Relaxed structures: F-43m ZnTe(100) on P-3m1 CaCd2As2(10-11)

6 cells of ZnTe(100) on 3 of CaCd2As2(10-11), with [011] along [2-1-1-3]; the film is strained by +1.1% and −4.8% in the plane and +2.2% along its normal. The learned potential PET-MAD placed the film on the substrate, for up to three pairs of terminations. DFT then relaxed up to 6 Å on each side of the interface, with the rest of the substrate held and the rest of the film rigid, and the same atoms of each slab alone.

The interface (42 As, 21 Ca, 42 Cd, 36 Te and 36 Zn atoms), relaxed in r2SCAN+rVV10:
177
Lattice="2.1988 8.1054 0 -13.193 0 0 0 0 53.76" pbc="T T F"
Cd -8.798 2.01 7.011
Cd -4.4 2.01 7.011
Cd -0.003 2.01 7.011
As -10.998 3.463 7.152
As -6.6 3.463 7.152
As -2.202 3.463 7.152
Ca -8.802 5.504 7.64
Ca -4.404 5.504 7.64
Ca -0.007 5.504 7.64
As -11.002 7.563 7.771
As -6.604 7.563 7.771
As -2.206 7.563 7.771
Cd -11 0.717 8.683
Cd -6.603 0.717 8.683
Cd -2.205 0.717 8.683
Cd -10.994 3.739 9.835
Cd -6.597 3.739 9.835
Cd -2.199 3.739 9.835
As -8.797 5.152 10.599
As -4.4 5.152 10.599
As -0.002 5.152 10.599
Ca -10.998 7.258 10.898
Ca -6.6 7.258 10.898
Ca -2.202 7.258 10.898
As -10.996 1.271 11.278
As -6.598 1.271 11.278
As -2.201 1.271 11.278
Cd -8.795 2.667 11.915
Cd -4.398 2.667 11.915
Cd 0 2.667 11.915
Cd -8.795 5.543 13.26
Cd -4.398 5.543 13.26
Cd 0 5.543 13.26
As -10.994 6.967 13.941
As -6.597 6.967 13.941
As -2.199 6.967 13.941
Ca -10.994 0.947 14.269
Ca -6.596 0.947 14.269
Ca -2.199 0.947 14.269
As -8.795 3.033 14.597
As -4.398 3.033 14.597
As 0 3.033 14.597
Cd -10.994 4.457 15.277
Cd -6.597 4.457 15.277
Cd -2.199 4.457 15.277
Cd -10.994 7.333 16.622
Cd -6.597 7.333 16.622
Cd -2.199 7.333 16.622
As -10.994 0.652 17.302
As -6.596 0.652 17.302
As -2.199 0.652 17.302
Ca -8.795 2.737 17.631
Ca -4.398 2.737 17.631
Ca 0 2.737 17.631
As -10.994 4.822 17.959
As -6.597 4.822 17.959
As -2.199 4.822 17.959
Cd -8.795 6.246 18.639
Cd -4.398 6.246 18.639
Cd 0 6.246 18.639
Cd -10.994 1.017 19.984
Cd -6.597 1.017 19.984
Cd -2.199 1.017 19.984
As -8.795 2.441 20.664
As -4.398 2.441 20.664
As 0 2.441 20.664
Ca -10.994 4.526 20.992
Ca -6.596 4.526 20.992
Ca -2.199 4.526 20.992
As -8.795 6.612 21.321
As -4.398 6.612 21.321
As 0 6.612 21.321
Cd -10.994 8.036 22.001
Cd -6.597 8.036 22.001
Cd -2.199 8.036 22.001
Cd -8.795 2.806 23.346
Cd -4.398 2.806 23.346
Cd 0 2.806 23.346
As -10.981 4.252 23.937
As -6.611 4.225 24.07
As -2.223 4.218 24.056
Ca -8.803 6.313 24.327
Ca 0.018 6.313 24.318
Ca -4.421 6.31 24.365
As -8.812 0.264 24.659
As -4.366 0.267 24.667
As 0.053 0.284 24.664
Cd -6.581 1.654 25.311
Cd -2.145 1.682 25.272
Cd -10.975 1.77 25.33
Cd -10.999 4.672 26.574
Cd -6.674 4.561 26.744
Cd -2.172 4.794 26.696
As 0.047 6.149 27.296
As -8.873 5.944 27.645
As -4.497 5.974 27.58
Ca -13.163 0.064 27.743
Ca -6.735 8.068 27.662
Ca -2.069 8.076 27.724
As -6.518 1.847 27.941
As -2.098 2.231 27.907
As -11.041 2.166 27.967
Cd -8.698 3.136 28.506
Cd -4.486 3.445 28.638
Cd 0.128 3.844 28.642
Zn -4.561 6.914 29.87
Zn -9.478 5.326 29.982
Zn -1.702 1.803 30.28
Te -6.678 7.95 30.939
Te -2.266 6.648 30.974
Te -12.665 0.909 31.075
Te -7.515 3.941 31.11
Te 1.373 5.146 31.063
Te -3.823 2.698 31.335
Zn -8.254 1.874 32.546
Zn -12.202 3.07 32.621
Zn -4.338 0.473 32.707
Zn -3.014 4.765 32.714
Zn -7.155 6.026 32.679
Zn 1.888 7.189 32.726
Te -6.316 1.189 34.218
Te -10.22 2.493 34.201
Te -1.032 3.867 34.186
Te -5.131 5.275 34.206
Te -9.209 6.579 34.215
Te -0.08 7.951 34.235
Zn -10.822 0.504 35.776
Zn -1.66 1.854 35.776
Zn -5.691 3.205 35.776
Zn -9.722 4.556 35.776
Zn -0.56 5.907 35.776
Zn -4.592 7.258 35.776
Te -12.837 1.18 37.319
Te -3.675 2.531 37.319
Te -7.707 3.882 37.319
Te -11.738 5.232 37.319
Te -2.576 6.583 37.319
Te -6.607 7.934 37.319
Zn -4.225 0.504 38.887
Zn -8.256 1.854 38.887
Zn -12.287 3.205 38.887
Zn -3.126 4.556 38.887
Zn -7.157 5.907 38.887
Zn -11.188 7.258 38.887
Te -6.241 1.18 40.429
Te -10.272 2.531 40.429
Te -1.11 3.882 40.429
Te -5.141 5.232 40.429
Te -9.172 6.583 40.429
Te -0.011 7.934 40.429
Zn -10.822 0.504 41.997
Zn -1.66 1.854 41.997
Zn -5.691 3.205 41.997
Zn -9.722 4.556 41.997
Zn -0.56 5.907 41.997
Zn -4.592 7.258 41.997
Te -12.816 1.18 43.54
Te -3.694 2.531 43.54
Te -7.685 3.882 43.54
Te -11.756 5.233 43.54
Te -2.555 6.584 43.54
Te -6.626 7.935 43.54
Zn -4.219 0.503 45.126
Zn -8.251 1.853 45.117
Zn -12.281 3.205 45.126
Zn -3.121 4.555 45.117
Zn -7.151 5.907 45.126
Zn -11.183 7.257 45.117
Te -2.099 0.135 46.729
Te -6.335 0.883 46.73
Te -10.162 2.837 46.729
Te -1.205 3.585 46.73
Te -5.031 5.539 46.729
Te -9.267 6.287 46.73
Zn -10.816 0.51 46.784
Zn -5.685 3.211 46.784
Zn -0.555 5.913 46.784

The strained slab of F-43m ZnTe(100) alone (36 Te and 36 Zn atoms), relaxed in r2SCAN+rVV10:
72
Lattice="2.1988 8.1054 0 -13.193 0 0 0 0 30.24" pbc="T T F"
Zn -1.668 1.849 7.214
Zn -9.729 4.55 7.216
Zn -4.599 7.252 7.214
Te -12.552 1.092 7.264
Te -3.975 2.603 7.267
Te -7.421 3.794 7.266
Te 1.156 5.304 7.269
Te -2.291 6.496 7.265
Te -6.907 8.007 7.267
Zn -4.224 0.494 8.899
Zn -8.256 1.845 8.894
Zn -12.287 3.196 8.9
Zn -3.125 4.547 8.893
Zn -7.156 5.898 8.899
Zn -11.187 7.249 8.894
Te -6.247 1.157 10.455
Te -10.264 2.535 10.456
Te -1.117 3.859 10.455
Te -5.133 5.236 10.456
Te -9.179 6.561 10.455
Te -0.003 7.938 10.456
Zn -10.819 0.494 12.018
Zn -1.657 1.845 12.018
Zn -5.688 3.196 12.018
Zn -9.719 4.547 12.018
Zn -0.557 5.898 12.018
Zn -4.589 7.249 12.018
Te -12.834 1.17 13.561
Te -3.672 2.521 13.561
Te -7.704 3.872 13.561
Te -11.735 5.223 13.561
Te -2.573 6.574 13.561
Te -6.604 7.925 13.561
Zn -4.222 0.494 15.128
Zn -8.253 1.845 15.128
Zn -12.284 3.196 15.128
Zn -3.123 4.547 15.128
Zn -7.154 5.898 15.128
Zn -11.185 7.249 15.128
Te -6.238 1.17 16.671
Te -10.269 2.521 16.671
Te -1.107 3.872 16.671
Te -5.138 5.223 16.671
Te -9.169 6.574 16.671
Te -0.008 7.925 16.671
Zn -10.819 0.494 18.239
Zn -1.657 1.845 18.239
Zn -5.688 3.196 18.239
Zn -9.719 4.547 18.239
Zn -0.557 5.898 18.239
Zn -4.589 7.249 18.239
Te -12.813 1.171 19.781
Te -3.691 2.522 19.782
Te -7.682 3.872 19.781
Te -11.753 5.224 19.782
Te -2.552 6.574 19.781
Te -6.623 7.925 19.782
Zn -4.216 0.494 21.368
Zn -8.248 1.844 21.359
Zn -12.278 3.196 21.368
Zn -3.118 4.546 21.359
Zn -7.148 5.897 21.368
Zn -11.18 7.247 21.359
Te -2.096 0.126 22.971
Zn -10.813 0.5 23.026
Te -6.332 0.873 22.971
Te -10.159 2.827 22.971
Zn -5.682 3.202 23.026
Te -1.202 3.575 22.971
Te -5.028 5.529 22.971
Zn -0.552 5.904 23.026
Te -9.264 6.277 22.971

The interface (42 As, 21 Ca, 42 Cd, 36 Te and 36 Zn atoms), relaxed in r2SCAN+rVV10:
177
Lattice="2.1988 8.1054 0 -13.193 0 0 0 0 57.6" pbc="T T F"
Cd -8.798 2.01 7.266
Cd -4.4 2.01 7.266
Cd -0.003 2.01 7.266
As -10.998 3.463 7.407
As -6.6 3.463 7.407
As -2.202 3.463 7.407
Ca -8.802 5.504 7.895
Ca -4.404 5.504 7.895
Ca -0.007 5.504 7.895
As -11.002 7.563 8.026
As -6.604 7.563 8.026
As -2.206 7.563 8.026
Cd -11 0.717 8.938
Cd -6.603 0.717 8.938
Cd -2.205 0.717 8.938
Cd -10.994 3.739 10.09
Cd -6.597 3.739 10.09
Cd -2.199 3.739 10.09
As -8.797 5.152 10.854
As -4.4 5.152 10.854
As -0.002 5.152 10.854
Ca -10.998 7.258 11.153
Ca -6.6 7.258 11.153
Ca -2.202 7.258 11.153
As -10.996 1.271 11.534
As -6.598 1.271 11.534
As -2.201 1.271 11.534
Cd -8.795 2.667 12.17
Cd -4.398 2.667 12.17
Cd 0 2.667 12.17
Cd -8.795 5.543 13.516
Cd -4.398 5.543 13.516
Cd 0 5.543 13.516
As -10.994 6.967 14.196
As -6.597 6.967 14.196
As -2.199 6.967 14.196
Ca -10.994 0.947 14.524
Ca -6.596 0.947 14.524
Ca -2.199 0.947 14.524
As -8.795 3.033 14.852
As -4.398 3.033 14.852
As 0 3.033 14.852
Cd -10.994 4.457 15.532
Cd -6.597 4.457 15.532
Cd -2.199 4.457 15.532
Cd -10.994 7.333 16.878
Cd -6.597 7.333 16.878
Cd -2.199 7.333 16.878
As -10.994 0.652 17.558
As -6.596 0.652 17.558
As -2.199 0.652 17.558
Ca -8.795 2.737 17.886
Ca -4.398 2.737 17.886
Ca 0 2.737 17.886
As -10.994 4.822 18.214
As -6.597 4.822 18.214
As -2.199 4.822 18.214
Cd -8.795 6.246 18.894
Cd -4.398 6.246 18.894
Cd 0 6.246 18.894
Cd -10.994 1.017 20.239
Cd -6.597 1.017 20.239
Cd -2.199 1.017 20.239
As -8.795 2.441 20.92
As -4.398 2.441 20.92
As 0 2.441 20.92
Ca -10.994 4.526 21.248
Ca -6.596 4.526 21.248
Ca -2.199 4.526 21.248
As -8.795 6.612 21.576
As -4.398 6.612 21.576
As 0 6.612 21.576
Cd -10.994 8.036 22.256
Cd -6.597 8.036 22.256
Cd -2.199 8.036 22.256
Cd -8.795 2.806 23.601
Cd -4.398 2.806 23.601
Cd 0 2.806 23.601
As -11.003 4.233 24.233
As -2.198 4.236 24.24
As -6.602 4.21 24.271
Ca -8.801 6.313 24.625
Ca -4.394 6.324 24.614
Ca -0.016 6.332 24.622
As -8.773 0.301 24.928
As -0.018 0.301 24.907
As -4.405 0.332 24.954
Cd -10.99 1.721 25.553
Cd -2.198 1.768 25.64
Cd -6.604 1.758 25.734
Cd -11.027 4.721 26.854
Cd -6.63 4.773 26.876
Cd -2.17 4.754 26.866
As -4.399 6.033 27.732
As -8.844 6.003 27.794
As -0.003 6.043 27.797
Ca 2.181 8.098 27.842
Ca -6.624 8.057 27.916
Ca -2.205 8.104 27.968
As -11.002 1.993 28.194
As -2.173 2.118 28.312
As -6.611 2.024 28.455
Cd -8.818 3.467 28.594
Cd -4.421 3.505 28.564
Cd 0.033 3.532 28.72
Te -6.028 6.007 31.098
Te -3.077 0.365 31.159
Te -11.309 3.481 31.246
Zn -3.157 2.052 33.019
Zn -6.835 4.657 33.049
Zn -1.732 7.199 33.141
Zn -6.008 7.533 33.08
Zn -11.924 1.991 33.163
Zn -11.191 4.957 33.262
Te -4.97 3.323 34.436
Te -10.056 0.68 34.478
Te -0.949 2.029 34.53
Te -8.937 4.764 34.595
Te 0.133 6.071 34.63
Te -3.869 7.411 34.607
Zn -1.418 0.006 36.133
Zn -5.486 1.361 36.124
Zn -9.478 2.68 36.11
Zn -0.372 4.008 36.147
Zn -4.37 5.311 36.1
Zn -8.4 6.806 36.135
Te -3.458 0.661 37.666
Te -7.489 2.012 37.666
Te -11.52 3.363 37.666
Te -2.359 4.714 37.666
Te -6.39 6.064 37.666
Te -10.421 7.415 37.666
Zn -12.07 1.336 39.233
Zn -2.908 2.687 39.233
Zn -6.939 4.037 39.233
Zn -10.971 5.388 39.233
Zn -1.809 6.739 39.233
Zn -5.84 8.09 39.233
Te -10.055 0.661 40.776
Te -0.893 2.012 40.776
Te -4.924 3.363 40.776
Te -8.955 4.714 40.776
Te 0.207 6.064 40.776
Te -3.824 7.415 40.776
Zn -5.473 1.336 42.343
Zn -9.505 2.687 42.343
Zn -0.343 4.037 42.343
Zn -4.374 5.388 42.343
Zn -8.405 6.739 42.343
Zn 0.757 8.09 42.343
Te -3.458 0.661 43.886
Te -7.489 2.012 43.886
Te -11.52 3.363 43.886
Te -2.359 4.714 43.886
Te -6.39 6.064 43.886
Te -10.421 7.415 43.886
Zn -12.076 1.359 45.446
Zn -2.892 2.66 45.449
Zn -6.946 4.061 45.446
Zn -10.954 5.362 45.449
Zn -1.815 6.763 45.446
Zn -5.823 8.064 45.449
Te -10.048 0.669 46.966
Te -0.883 2.017 47.04
Te -4.918 3.37 46.966
Te -8.945 4.719 47.04
Te 0.213 6.072 46.966
Te -3.815 7.42 47.04
Zn -6.005 1.522 48.448
Zn -0.875 4.223 48.448
Zn -8.937 6.925 48.448
Zn -8.955 2.517 48.453
Zn -3.825 5.219 48.453
Zn 1.306 7.921 48.453
Te -7.486 1.997 50.39
Te -2.355 4.699 50.39
Te -10.418 7.401 50.39

The strained slab of F-43m ZnTe(100) alone (36 Te and 36 Zn atoms), relaxed in r2SCAN+rVV10:
72
Lattice="2.1988 8.1054 0 -13.193 0 0 0 0 33.6" pbc="T T F"
Te -3.489 0.667 7.17
Te -11.552 3.367 7.17
Te -6.421 6.07 7.17
Zn -11.95 1.877 9.118
Zn -3.087 2.156 9.117
Zn -6.819 4.58 9.117
Zn -11.15 4.857 9.117
Zn -1.689 7.282 9.117
Zn -6.019 7.559 9.117
Te -10.082 0.667 10.528
Te -4.952 3.37 10.528
Te 0.179 6.072 10.527
Te -0.922 2.019 10.599
Te -8.983 4.72 10.598
Te -3.853 7.423 10.598
Zn -5.512 1.366 12.142
Zn -9.515 2.67 12.142
Zn -0.381 4.069 12.142
Zn -4.384 5.372 12.142
Zn -8.444 6.769 12.142
Zn 0.747 8.073 12.142
Te -3.481 0.668 13.68
Te -7.513 2.019 13.68
Te -11.544 3.37 13.68
Te -2.382 4.721 13.68
Te -6.413 6.072 13.68
Te -10.444 7.423 13.68
Zn -12.094 1.343 15.248
Zn -2.932 2.694 15.248
Zn -6.963 4.045 15.248
Zn -10.994 5.396 15.248
Zn -1.832 6.747 15.248
Zn -5.864 8.098 15.248
Te -10.078 0.668 16.79
Te -0.916 2.019 16.79
Te -4.947 3.37 16.79
Te -8.979 4.721 16.79
Te 0.183 6.072 16.79
Te -3.848 7.423 16.79
Zn -5.497 1.343 18.358
Zn -9.528 2.694 18.358
Zn -0.366 4.045 18.358
Zn -4.398 5.396 18.358
Zn -8.429 6.747 18.358
Zn 0.733 8.098 18.358
Te -3.481 0.668 19.901
Te -7.513 2.019 19.901
Te -11.544 3.37 19.901
Te -2.382 4.721 19.901
Te -6.413 6.072 19.901
Te -10.444 7.423 19.901
Zn -12.1 1.367 21.46
Zn -2.915 2.668 21.463
Zn -6.969 4.068 21.46
Zn -10.977 5.37 21.463
Zn -1.838 6.77 21.46
Zn -5.847 8.071 21.463
Te -10.072 0.676 22.981
Te -4.941 3.378 22.981
Te 0.189 6.08 22.981
Te -0.907 2.024 23.055
Te -8.969 4.726 23.055
Te -3.838 7.428 23.055
Zn -6.029 1.529 24.462
Zn -8.979 2.524 24.467
Zn -0.898 4.231 24.462
Zn -3.848 5.226 24.467
Zn -8.961 6.933 24.462
Zn 1.283 7.928 24.467
Te -7.509 2.005 26.404
Te -2.379 4.707 26.404
Te -10.441 7.409 26.404
